Relaxed point defects in Ba2Si5N8 (Pmn21)

Each is one defect in a periodic cell, named by the atoms that it adds and removes. Nearby atoms may have rearranged, and its site needn't be the most stable one. Unless it was free, the lattice is the bulk crystal's, which may come from another functional.

Si in place of one N atom (Ba16N63Si41, charge +3), loosely relaxed in r2SCAN:
120
Lattice="0 6.9675 -9.3863 0 6.9675 9.3863 11.567 6.9675 0" pbc="T T T"
N 5.788 11.02 -8.473
Si 7.221 11.596 -7.613
N 10.08 13.273 -7.574
N 2.881 8.347 -6.22
Ba 0.012 7.946 -5.957
N 4.36 10.811 -5.986
N 7.207 10.83 -6.001
N 10.144 10.827 -6.007
Ba 5.777 8.003 -5.947
Si 2.914 9.872 -5.561
Si 8.665 9.898 -5.573
Si 0.012 4.193 -4.994
Si 5.788 11.154 -4.956
Ba 2.918 6.113 -4.703
Ba 8.641 13.077 -4.704
N 0.026 5.743 -4.431
N 5.793 12.714 -4.378
N 2.885 9.91 -3.766
N 8.659 9.928 -3.784
N 0.008 2.974 -3.737
N 5.779 9.94 -3.709
N 11.496 17.103 -3.553
Si 0.007 6.563 -2.954
Si 5.76 6.617 -2.908
N 1.322 7.665 -2.909
Si 1.499 9.311 -2.885
Si 4.343 9.318 -2.91
Si 7.223 9.335 -2.911
Si 10.097 9.434 -2.929
Si 5.773 13.567 -2.895
N 10.179 14.521 -2.892
Si 10.021 16.149 -2.927
N 4.381 7.638 -2.843
N 7.131 7.657 -2.824
N 7.144 14.589 -2.788
N 0.028 5.559 -1.565
N 5.76 5.586 -1.519
N 5.742 12.542 -1.507
N 1.468 3.119 -1.292
Ba 2.915 5.93 -1.265
N 4.339 10.057 -1.28
N 7.261 10.093 -1.292
N 10.104 10.105 -1.303
N 10.121 16.941 -1.296
N 7.247 17.051 -1.297
Ba 8.492 6.021 -1.169
N 1.537 9.988 -1.249
Ba 2.957 12.883 -1.231
Ba 8.637 12.892 -1.247
Si 0.008 4.047 -0.867
Si 5.793 11.009 -0.852
Si 0.084 10.755 -0.732
Si 2.9 2.776 -0.262
Si 8.68 9.768 -0.258
Si 2.966 9.703 -0.213
Si 8.629 16.703 -0.24
Ba 0.018 7.654 -0.014
Ba 5.769 7.82 0.033
Ba 11.562 7.788 -0.045
Ba 5.787 14.781 0.021
N 2.92 8.144 0.335
N 8.73 8.214 0.312
N 2.863 15.145 0.291
N 8.702 15.145 0.311
N 0.003 4.05 0.91
N 5.797 11.011 0.929
N 2.902 4 0.976
N 0.017 11.002 0.951
N 2.915 10.956 0.989
N 8.682 10.983 0.987
N 8.678 17.941 0.971
Si 1.457 4.611 1.753
Si 4.352 4.608 1.783
N 7.328 6.309 1.844
Si 2.909 7.303 1.817
Si 8.701 7.342 1.779
Si 1.486 11.589 1.791
Si 4.363 11.587 1.786
Si 7.231 11.591 1.786
Si 10.125 11.598 1.763
N 1.507 13.266 1.812
Si 2.89 14.296 1.773
Si 8.679 14.293 1.798
Si 10.109 18.565 1.779
N 1.52 6.284 1.889
N 4.28 6.283 1.911
N 4.259 13.265 1.857
N 7.307 13.27 1.873
N 10.065 13.271 1.877
Ba -0.001 8.127 3.247
N 2.885 8.344 3.192
N 8.715 8.355 3.163
N 8.692 15.327 3.178
N 1.433 3.83 3.381
Ba 5.804 7.999 3.448
N 1.44 10.815 3.383
N 4.368 10.82 3.399
N 7.219 10.824 3.407
N 10.151 10.84 3.404
Si 2.911 9.885 3.824
Si 8.666 9.878 3.823
Si 0.029 4.171 4.309
Si 5.783 11.149 4.439
Ba 2.983 6.108 4.685
Ba 8.583 13.085 4.717
N 5.781 12.714 5.008
N 0.121 5.693 5.093
N 8.647 9.802 5.6
N 2.898 9.903 5.611
N 5.775 9.921 5.677
Si 11.565 13.931 6.174
Si 4.332 9.308 6.475
Si 7.201 9.296 6.481
Si 1.469 9.406 6.476
N 10.153 14.687 6.515
N 4.393 7.626 6.558
N 1.408 7.682 6.583
Si 10.771 11.667 6.732
N 4.315 10.072 8.089
Si 5.769 11.012 8.518

Si in place of one N atom (Ba16N63Si41, charge +5), loosely relaxed in r2SCAN:
120
Lattice="0 6.9675 -9.3863 0 6.9675 9.3863 11.567 6.9675 0" pbc="T T T"
N 5.793 11.017 -8.468
Si 7.233 11.576 -7.599
N 10.049 13.259 -7.462
N 2.903 8.329 -6.199
N 4.384 10.789 -5.981
N 7.227 10.776 -5.999
Ba 0.001 7.912 -5.887
Ba 5.801 7.97 -5.933
N 10.178 10.826 -5.93
Si 8.696 9.868 -5.583
Si 2.953 9.834 -5.523
Si 0 4.244 -4.891
Si 5.811 11.125 -4.945
Ba 2.925 6.118 -4.669
Ba 8.643 13.084 -4.668
N 5.814 12.691 -4.385
N 0.001 5.735 -4.146
N 8.642 9.845 -3.806
N 2.893 9.871 -3.764
N 0 9.904 -3.725
N 5.772 9.904 -3.713
N 0 3.147 -3.42
Si 5.772 6.585 -2.905
Si 10.005 9.222 -2.941
Si 4.336 9.297 -2.902
Si 7.2 9.284 -2.925
Si 1.461 9.358 -2.89
Si 5.795 13.553 -2.905
Si 10.107 16.326 -2.89
Si 0 6.737 -2.79
N 4.407 7.621 -2.815
N 7.157 7.605 -2.839
N 7.161 14.589 -2.816
N 1.383 7.678 -2.655
N 10.185 14.646 -2.655
Si 0 3.838 -1.661
N 5.77 5.569 -1.514
N 5.797 12.536 -1.514
N 0 12.639 -1.535
N 1.513 3.052 -1.343
N 7.234 10.041 -1.302
N 10.054 10.019 -1.343
N 4.318 10.081 -1.295
N 1.471 10.183 -1.305
Ba 2.916 12.903 -1.253
N 7.25 17.049 -1.295
N 10.097 17.151 -1.306
N 0 5.524 -1.191
Ba 2.981 5.929 -1.243
Ba 8.586 12.897 -1.243
Si 5.78 11.003 -0.869
Si 0.001 11.132 -0.88
Si 2.931 2.715 -0.284
Si 8.637 9.683 -0.284
Si 2.909 9.794 -0.274
Si 8.66 16.761 -0.274
Ba 0 0.799 0.045
Ba 5.795 7.799 0.002
Ba 0.001 8.292 -0.021
Ba 5.773 14.766 0.001
N 8.704 8.141 0.307
N 2.858 8.207 0.254
N 2.863 15.108 0.307
N 8.711 15.174 0.253
Si 0 5.556 0.59
N 0.001 11.047 0.911
N 5.775 11.017 0.918
N 2.943 3.907 0.981
N 8.625 10.875 0.981
N 2.878 10.964 1.009
N 8.689 17.932 1.009
N 1.376 6.188 1.486
N 10.191 13.156 1.487
Si 2.862 7.376 1.707
Si 8.706 14.343 1.706
Si 4.378 4.568 1.797
Si 8.665 7.302 1.804
Si 7.19 11.536 1.796
Si 1.437 11.59 1.804
Si 4.335 11.576 1.787
Si 2.902 14.27 1.804
Si 10.131 18.557 1.804
Si 1.638 4.506 1.868
N 4.089 6.228 1.909
N 7.277 6.289 1.876
Si 9.933 11.471 1.867
N 7.476 13.197 1.906
N 1.518 13.259 1.924
N 4.29 13.257 1.876
N 2.739 8.323 3.115
N 8.828 15.29 3.116
N 8.664 8.329 3.187
N 1.448 3.831 3.404
N 4.341 10.776 3.387
N 7.184 10.79 3.406
N 10.12 10.797 3.404
Ba 0 8.014 3.535
Ba 5.767 7.97 3.453
N 1.39 10.827 3.456
Si 2.872 9.868 3.803
Si 8.615 9.834 3.863
Si 0 4.162 4.44
Si 5.757 11.125 4.441
Ba 2.991 6.104 4.724
Ba 8.577 13.071 4.724
N 0 5.723 4.943
N 5.753 12.69 5.002
N 2.926 9.845 5.58
N 8.675 9.872 5.623
N 5.795 9.904 5.673
Si 0 6.584 6.414
N 1.376 7.594 6.398
Si 1.562 9.222 6.445
N 10.192 14.561 6.398
N 4.411 7.605 6.546
Si 4.367 9.284 6.462
Si 7.232 9.297 6.484
N 4.333 10.04 8.085
Ba 8.652 12.902 8.133
Si 5.788 11.002 8.518

Si in place of one N atom (Ba16N63Si41, charge -1), loosely relaxed in r2SCAN:
120
Lattice="0 6.9675 -9.3863 0 6.9675 9.3863 11.567 6.9675 0" pbc="T T T"
N 5.831 11.028 -8.466
Si 7.251 11.614 -7.613
N 10.047 13.279 -7.518
N 2.899 8.382 -6.207
N 4.392 10.829 -5.979
N 10.142 10.82 -6.014
N 7.219 10.859 -5.995
Ba 0.001 8.032 -5.944
Ba 5.766 7.996 -5.92
Si 8.662 9.903 -5.584
Si 2.923 9.906 -5.517
Si 0 4.171 -4.98
Si 5.799 11.161 -4.947
Ba 2.88 6.135 -4.701
Ba 8.687 13.103 -4.701
N 0 5.732 -4.421
N 5.804 12.718 -4.365
N 0 2.925 -3.758
N 8.655 9.863 -3.818
N 0 9.946 -3.696
N 2.916 9.871 -3.74
N 5.786 9.928 -3.712
Si 0 6.602 -2.953
Si 10.095 9.281 -2.974
Si 5.779 6.608 -2.889
N 1.374 7.628 -2.86
Si 1.457 9.307 -2.918
Si 4.345 9.309 -2.897
Si 7.233 9.318 -2.916
Si 5.789 13.575 -2.889
N 10.194 14.595 -2.86
Si 10.111 16.275 -2.918
N 4.407 7.631 -2.81
N 7.152 7.638 -2.811
N 7.161 14.598 -2.809
N 0 5.559 -1.595
N 0 12.458 -1.644
N 5.793 5.586 -1.504
N 5.775 12.553 -1.504
N 1.538 3.109 -1.42
N 10.03 10.076 -1.42
N 1.468 10.042 -1.288
N 4.321 10.084 -1.292
N 7.236 10.085 -1.302
Ba 2.903 12.915 -1.254
N 10.1 17.009 -1.288
N 7.247 17.052 -1.292
Ba 2.875 5.93 -1.235
Ba 8.693 12.897 -1.235
Si 0 3.983 -1.018
Si 0 10.978 -0.897
Si 5.779 11.016 -0.86
Si 2.885 2.801 -0.27
Si 2.899 9.748 -0.264
Si 8.683 9.768 -0.271
Si 8.668 16.716 -0.264
Ba 0.001 0.684 -0.081
Ba 0.001 7.742 -0.018
Ba 5.802 7.822 0.003
Ba 5.767 14.79 0.004
N 2.931 8.189 0.301
N 8.672 8.198 0.294
N 2.896 15.166 0.294
N 8.637 15.156 0.301
N 5.737 11.028 0.92
N 0 11.053 0.891
N 3.002 4.033 0.978
N 2.88 10.984 0.969
N 8.566 11 0.978
N 8.688 17.951 0.969
Si 0 3.384 1.097
Si 4.406 4.632 1.785
Si 2.94 7.346 1.783
Si 8.689 7.364 1.784
Si 1.439 11.603 1.766
Si 4.317 11.613 1.773
Si 7.162 11.6 1.785
Si 2.879 14.332 1.784
Si 8.627 14.314 1.783
Si 10.129 18.571 1.766
Si 1.567 4.652 1.865
N 1.562 6.34 1.864
N 4.312 6.314 1.894
N 7.317 6.324 1.862
Si 10.001 11.62 1.865
N 1.521 13.279 1.868
N 4.25 13.292 1.861
N 7.256 13.282 1.895
N 10.005 13.308 1.864
N 2.932 8.375 3.155
N 8.67 8.382 3.18
N 8.636 15.342 3.155
Ba 0 7.995 3.4
N 1.426 10.819 3.372
N 7.176 10.829 3.408
N 4.349 10.858 3.391
N 1.531 3.951 3.544
Ba 5.803 7.996 3.466
N 10.036 10.919 3.543
Si 2.906 9.903 3.802
Si 8.645 9.906 3.869
Si 0 4.209 4.446
Si 5.769 11.161 4.44
Ba 2.911 6.151 4.693
Ba 8.656 13.119 4.691
N 0 5.793 4.928
N 5.763 12.718 5.022
N 2.912 9.863 5.568
N 8.651 9.871 5.646
N 5.782 9.928 5.674
Si 0 6.587 6.417
Si 1.473 9.281 6.413
N 1.379 7.605 6.524
Si 4.335 9.318 6.47
Si 7.223 9.309 6.49
N 10.189 14.572 6.524
N 4.416 7.639 6.575
N 4.332 10.085 8.084
Ba 8.665 12.916 8.133
Si 5.789 11.016 8.526

Si in place of one N atom (Ba16N63Si41, charge +2, atomic moments summing to 0.5 μB), loosely relaxed in r2SCAN:
120
Lattice="0 6.9675 -9.3863 0 6.9675 9.3863 11.567 6.9675 0" pbc="T T T"
N 5.784 11.017 -8.472
Si 7.221 11.589 -7.616
N 10.078 13.264 -7.597
N 2.879 8.341 -6.226
Ba 0.007 7.97 -5.985
N 4.357 10.803 -5.986
N 7.197 10.83 -6.005
N 10.138 10.832 -6.007
Ba 5.773 7.99 -5.928
Si 2.907 9.866 -5.561
Si 8.658 9.904 -5.566
Si 0.012 4.214 -5.003
Si 5.782 11.153 -4.956
Ba 2.92 6.117 -4.711
Ba 8.644 13.077 -4.705
N 0.027 5.771 -4.459
N 5.788 12.712 -4.377
N 2.89 9.906 -3.765
N 8.642 9.981 -3.782
N 0.01 3.037 -3.73
N 5.776 9.939 -3.709
N 11.527 17.131 -3.534
Si 0.003 6.586 -2.976
Si 10.095 9.465 -2.952
Si 5.771 6.615 -2.909
N 1.338 7.657 -2.924
Si 1.5 9.306 -2.881
Si 4.343 9.313 -2.91
Si 7.226 9.342 -2.912
Si 5.767 13.568 -2.896
N 10.186 14.554 -2.94
Si 10.04 16.196 -2.897
N 4.387 7.632 -2.845
N 7.136 7.662 -2.821
N 7.144 14.588 -2.8
N 0.013 5.569 -1.587
N 5.775 5.58 -1.521
N 5.734 12.54 -1.51
N 1.468 3.137 -1.299
Ba 2.911 5.931 -1.274
N 4.338 10.051 -1.281
N 7.259 10.095 -1.291
N 10.1 10.118 -1.308
Ba 8.644 12.902 -1.261
N 7.243 17.035 -1.288
N 1.532 9.936 -1.229
Ba 2.916 12.892 -1.243
N 10.102 16.806 -1.219
Si 0.003 4.058 -0.879
Si 5.788 11.007 -0.852
Si 0.045 10.691 -0.728
Si 2.892 2.78 -0.268
Si 8.682 9.769 -0.263
Si 2.962 9.687 -0.215
Si 8.622 16.658 -0.222
Ba 11.559 7.776 -0.087
Ba 0.007 7.61 0.002
Ba 5.785 7.812 0.028
Ba 5.767 14.765 0.021
N 2.947 8.129 0.34
N 8.731 8.212 0.304
N 2.85 15.147 0.285
N 8.613 15.106 0.351
N 0 4.073 0.903
N 5.794 11.008 0.928
N 2.902 4.002 0.974
N 2.914 10.947 0.983
N 0.013 10.97 0.959
N 8.677 10.981 0.986
N 8.674 17.921 0.974
Si 1.457 4.612 1.758
Si 4.35 4.604 1.786
N 7.331 6.304 1.838
Si 2.918 7.301 1.825
Si 8.703 7.337 1.771
Si 1.477 11.579 1.778
Si 4.359 11.584 1.781
Si 7.226 11.574 1.799
Si 10.119 11.593 1.77
N 1.5 13.259 1.788
Si 2.881 14.292 1.765
Si 8.652 14.274 1.835
Si 10.109 18.552 1.771
N 1.529 6.285 1.897
N 4.287 6.278 1.925
N 7.287 13.246 1.928
N 4.25 13.262 1.852
N 10.049 13.266 1.9
N 8.713 8.347 3.161
N 2.895 8.351 3.194
N 8.68 15.323 3.205
Ba 11.563 15.069 3.334
N 1.43 3.816 3.375
N 1.443 10.824 3.379
N 4.373 10.823 3.394
N 7.216 10.797 3.411
N 10.15 10.82 3.402
Ba 5.803 7.993 3.454
Si 2.913 9.894 3.824
Si 8.67 9.867 3.835
Si 0.026 4.195 4.314
Si 5.788 11.146 4.439
Ba 2.954 6.118 4.683
Ba 8.628 13.068 4.744
N 0.127 5.757 4.967
N 5.791 12.708 5.01
N 8.654 9.833 5.615
N 2.908 9.937 5.608
N 5.778 9.921 5.68
Si 11.55 13.889 6.245
N 10.145 14.75 6.432
N 1.405 7.728 6.526
Si 4.33 9.314 6.472
Si 7.209 9.297 6.483
Si 1.465 9.426 6.456
N 4.39 7.631 6.556
Si 11.025 11.811 6.82
N 4.312 10.074 8.09
Ba 8.538 12.97 8.194
Si 5.773 11.006 8.519

Si in place of one N atom (Ba16N63Si41, charge +4, atomic moments summing to 0.5 μB), loosely relaxed in r2SCAN:
120
Lattice="0 6.9675 -9.3863 0 6.9675 9.3863 11.567 6.9675 0" pbc="T T T"
N 5.821 11.021 -8.466
Si 7.248 11.58 -7.598
N 10.052 13.263 -7.454
N 2.914 8.333 -6.196
N 4.395 10.8 -5.978
N 7.235 10.785 -5.994
Ba 0 7.922 -5.882
Ba 5.802 7.974 -5.933
N 10.178 10.827 -5.926
Si 8.697 9.867 -5.578
Si 2.947 9.85 -5.534
Si 0 4.236 -4.885
Si 5.815 11.128 -4.945
Ba 2.922 6.123 -4.66
Ba 8.646 13.09 -4.66
N 5.824 12.692 -4.38
N 0.001 5.731 -4.147
N 8.641 9.844 -3.801
N 2.893 9.871 -3.767
N 0 9.905 -3.74
N 5.771 9.903 -3.715
N 0 3.141 -3.414
Si 5.77 6.586 -2.902
Si 10.006 9.218 -2.937
Si 4.332 9.3 -2.904
Si 7.198 9.281 -2.925
Si 1.457 9.358 -2.898
Si 5.797 13.554 -2.902
Si 10.111 16.326 -2.898
Si 0 6.724 -2.781
N 4.407 7.625 -2.805
N 7.159 7.601 -2.847
N 7.161 14.592 -2.805
N 1.38 7.677 -2.662
N 10.187 14.644 -2.662
Si 0 3.837 -1.644
N 5.769 5.571 -1.511
N 5.798 12.539 -1.511
N 0 12.636 -1.529
N 1.522 3.047 -1.341
N 7.219 10.033 -1.305
N 10.045 10.014 -1.341
N 4.309 10.089 -1.299
N 1.468 10.179 -1.309
Ba 2.915 12.906 -1.256
N 7.259 17.057 -1.299
N 10.1 17.147 -1.309
N 0 5.519 -1.197
Ba 2.969 5.932 -1.222
Ba 8.599 12.899 -1.223
Si 5.771 11.004 -0.865
Si 0.001 11.124 -0.877
Si 2.948 2.721 -0.278
Si 8.62 9.689 -0.278
Si 2.902 9.794 -0.273
Si 8.666 16.762 -0.273
Ba 0 0.812 0.047
Ba 5.783 7.799 0.007
Ba 0.001 8.253 -0.021
Ba 5.786 14.766 0.007
N 8.708 8.143 0.309
N 2.866 8.215 0.262
N 2.859 15.11 0.308
N 8.701 15.182 0.262
Si 0 5.47 0.632
N 0.001 11.047 0.916
N 5.747 11.022 0.92
N 3.023 3.91 0.976
N 8.545 10.878 0.976
N 2.867 10.971 1.007
N 8.701 17.938 1.007
N 1.396 6.214 1.516
N 10.172 13.182 1.516
Si 2.849 7.365 1.714
Si 8.719 14.333 1.714
Si 1.639 4.469 1.791
Si 4.405 4.585 1.797
Si 8.667 7.308 1.807
Si 9.929 11.437 1.792
Si 1.433 11.593 1.809
Si 4.32 11.58 1.788
Si 7.163 11.552 1.797
Si 2.901 14.276 1.807
Si 10.135 18.561 1.809
N 4.122 6.251 1.9
N 7.283 6.292 1.879
N 7.446 13.218 1.9
N 1.516 13.264 1.933
N 4.285 13.26 1.879
N 2.752 8.326 3.124
N 8.816 15.294 3.125
N 8.654 8.333 3.19
N 1.464 3.83 3.384
N 4.332 10.785 3.392
N 7.172 10.799 3.408
N 10.103 10.798 3.385
Ba 0 7.984 3.507
Ba 5.765 7.974 3.454
N 1.39 10.828 3.46
Si 2.871 9.867 3.808
Si 8.62 9.85 3.852
Si 0 4.156 4.4
Si 5.752 11.128 4.442
Ba 2.981 6.095 4.703
Ba 8.587 13.062 4.703
N 0.001 5.711 4.943
N 5.744 12.692 5.006
N 2.926 9.845 5.586
N 8.675 9.871 5.619
N 5.796 9.903 5.671
Si 0 6.575 6.411
N 1.376 7.587 6.399
Si 1.561 9.218 6.45
N 10.192 14.555 6.399
N 4.409 7.602 6.539
Si 4.37 9.281 6.462
Si 7.236 9.3 6.483
N 4.349 10.032 8.082
Ba 8.653 12.906 8.13
Si 5.796 11.004 8.521
